Relaxed crystal structures

CsLaNb2O7 (P4/mmm), relaxed in HSE06:
{"group": "P4/mmm", "cell": {"a": 3.892, "c": 11.396}, "sites": [["Cs", "1a", 0, 0, 0], ["La", "1b", 0, 0, 0.5], ["Nb", "2h", 0.5, 0.5, 0.3025], ["O", "1d", 0.5, 0.5, 0.5], ["O", "2h", 0.5, 0.5, 0.1481], ["O", "4i", 0, 0.5, 0.3389]]}

LaInO3 (R3c), relaxed in HSE06:
{"group": "R3c", "cell": {"a": 5.847, "c": 14.494}, "sites": [["La", "6a", 0, 0, 0.275], ["In", "6a", 0, 0, 0.0058], ["O", "18b", 0.0731, 0.352, 0.0756]]}

LaIn3O6 (R3), relaxed in HSE06:
{"group": "R3", "cell": {"a": 5.658, "c": 14.776}, "sites": [["La", "3a", 0, 0, 0.275], ["In", "3a", 0, 0, 0.0068], ["In", "3a", 0, 0, 0.4999], ["In", "3a", 0, 0, 0.7937], ["O", "9b", 0.0308, 0.3533, 0.0716], ["O", "9b", 0.6367, 0.9233, 0.5669]]}

LaCd2SbO6 (R3), relaxed in HSE06:
{"group": "R3", "cell": {"a": 5.778, "c": 14.029}, "sites": [["La", "3a", 0, 0, 0.28], ["Sb", "3a", 0, 0, 0.0405], ["Cd", "3a", 0, 0, 0.5401], ["Cd", "3a", 0, 0, 0.8091], ["O", "9b", 0.0311, 0.2945, 0.1229], ["O", "9b", 0.6293, 0.9164, 0.624]]}

LaCd2SbO6 (R3), relaxed in HSE06:
{"group": "R3", "cell": {"a": 5.685, "c": 15.062}, "sites": [["Sb", "3a", 0, 0, 0], ["La", "3a", 0, 0, 0.5114], ["Cd", "3a", 0, 0, 0.2919], ["Cd", "3a", 0, 0, 0.7824], ["O", "9b", 0.0314, 0.3137, 0.0685], ["O", "9b", 0.6084, 0.9377, 0.5822]]}

LaCd2SbO6 (Cm), relaxed in HSE06:
{"group": "Cm", "cell": {"a": 9.977, "b": 5.769, "c": 5.646, "beta": 123.87}, "sites": [["La", "2a", 0, 0, 0], ["Cd", "2a", 0.2488, 0, 0.7252], ["Cd", "2a", 0.4983, 0, 0.446], ["Sb", "2a", 0.748, 0, 0.2243], ["O", "2a", 0.5265, 0, 0.8625], ["O", "2a", 0.9712, 0, 0.5703], ["O", "4b", 0.1753, 0.2668, 0.3854], ["O", "4b", 0.3205, 0.2567, 0.0724]]}

NaLaCdO3 (Imm2), relaxed in HSE06:
{"group": "Imm2", "cell": {"a": 3.54, "b": 4.803, "c": 10.318}, "sites": [["La", "2a", 0, 0, 0], ["Cd", "2a", 0, 0, 0.3251], ["Na", "2a", 0, 0, 0.6748], ["O", "2b", 0, 0.5, 0.9787], ["O", "2b", 0, 0.5, 0.3414], ["O", "2b", 0, 0.5, 0.6639]]}

NaLaCd2O4 (P2/m), relaxed in HSE06:
{"group": "P2/m", "cell": {"a": 5.783, "b": 3.556, "c": 5.771, "beta": 106.97}, "sites": [["La", "1a", 0, 0, 0], ["Na", "1e", 0.5, 0.5, 0], ["Cd", "1g", 0.5, 0, 0.5], ["Cd", "1f", 0, 0.5, 0.5], ["O", "2m", 0.757, 0, 0.2742], ["O", "2n", 0.2391, 0.5, 0.2416]]}
